Relaxed crystal structures

Cs2Sc6Te9 (P-62m), relaxed in r2SCAN+rVV10:
{"group": "P-62m", "cell": {"a": 7.263, "c": 12.4}, "sites": [["Cs", "2d", "1/3", "2/3", 0.5], ["Sc", "6i", 0.3348, 0, 0.1442], ["Te", "1a", 0, 0, 0], ["Te", "2c", "1/3", "2/3", 0], ["Te", "6i", 0.6702, 0, 0.2702]]}

K2Sc6Te9 (P-62m), relaxed in r2SCAN+rVV10:
{"group": "P-62m", "cell": {"a": 7.243, "c": 11.664}, "sites": [["K", "2d", "1/3", "2/3", 0.5], ["Sc", "6i", 0.3348, 0, 0.1535], ["Te", "1a", 0, 0, 0], ["Te", "2c", "1/3", "2/3", 0], ["Te", "6i", 0.67, 0, 0.2881]]}

K2Sc6Te9 (P-62m), relaxed in PBEsol:
{"group": "P-62m", "cell": {"a": 7.155, "c": 11.672}, "sites": [["K", "2d", "1/3", "2/3", 0.5], ["Sc", "6i", 0.3347, 0, 0.1518], ["Te", "1a", 0, 0, 0], ["Te", "2c", "1/3", "2/3", 0], ["Te", "6i", 0.67, 0, 0.2867]]}

Rb2Sc6Te9 (P-62m), relaxed in r2SCAN+rVV10:
{"group": "P-62m", "cell": {"a": 7.255, "c": 12.004}, "sites": [["Rb", "2d", "1/3", "2/3", 0.5], ["Sc", "6i", 0.3348, 0, 0.149], ["Te", "1a", 0, 0, 0], ["Te", "2c", "1/3", "2/3", 0], ["Te", "6i", 0.6701, 0, 0.2794]]}

K2Sc6Te9 (P-31m), relaxed in r2SCAN+rVV10:
{"group": "P-31m", "cell": {"a": 7.212, "c": 11.684}, "sites": [["K", "2d", "1/3", "2/3", 0.5], ["Sc", "6k", 0.335, 0, 0.1524], ["Te", "1a", 0, 0, 0], ["Te", "2c", "1/3", "2/3", 0], ["Te", "6k", 0.6704, 0, 0.2889]]}

K2Sc6Te9 (P63/mcm), relaxed in r2SCAN+rVV10:
{"group": "P6_3/mcm", "cell": {"a": 7.238, "c": 23.54}, "sites": [["K", "4d", "1/3", "2/3", 0], ["Sc", "4e", 0, 0, 0.1729], ["Sc", "8h", "1/3", "2/3", 0.1746], ["Te", "6g", 0.3314, 0, 0.25], ["Te", "12k", 0.6678, 0, 0.107]]}

Rb2Sc6Te9 (P63/mcm), relaxed in r2SCAN+rVV10:
{"group": "P6_3/mcm", "cell": {"a": 7.249, "c": 24.254}, "sites": [["Rb", "4d", "1/3", "2/3", 0], ["Sc", "4e", 0, 0, 0.1754], ["Sc", "8h", "1/3", "2/3", 0.1768], ["Te", "6g", 0.3317, 0, 0.25], ["Te", "12k", 0.668, 0, 0.1114]]}

BaScSi (P4/nmm), relaxed in r2SCAN+rVV10:
{"group": "P4/nmm", "origin": 2, "cell": {"a": 4.796, "c": 7.54}, "sites": [["Sc", "2a", 0.75, 0.25, 0], ["Ba", "2c", 0.25, 0.25, 0.642], ["Si", "2c", 0.25, 0.25, 0.1836]]}

K2Sc6Te9 (P-3m1), relaxed in r2SCAN+rVV10:
{"group": "P-3m1", "cell": {"a": 12.568, "c": 15.009}, "sites": [["K", "2d", "1/3", "2/3", 0.4992], ["K", "6h", 0.3242, 0, 0.5], ["Sc", "6g", 0.3333, 0, 0], ["Sc", "2c", 0, 0, 0.2271], ["Sc", "2d", "1/3", "2/3", 0.2258], ["Sc", "2d", "1/3", "2/3", 0.7722], ["Sc", "12j", 0.3332, 0.0012, 0.2253], ["Te", "6i", 0.1102, 0.8898, 0.1102], ["Te", "6i", 0.4436, 0.5564, 0.1109], ["Te", "6i", 0.776, 0.224, 0.1104], ["Te", "6i", 0.2226, 0.7774, 0.3333], ["Te", "6i", 0.5555, 0.4445, 0.3353], ["Te", "6i", 0.8902, 0.1098, 0.3324]]}

K2Sc6Te9 (P63/mcm), relaxed in r2SCAN+rVV10:
{"group": "P6_3/mcm", "cell": {"a": 7.25, "c": 23.252}, "sites": [["K", "4d", "1/3", "2/3", 0], ["Sc", "12k", 0.3349, 0, 0.1731], ["Te", "2a", 0, 0, 0.25], ["Te", "4c", "1/3", "2/3", 0.25], ["Te", "12k", 0.6703, 0, 0.1056]]}
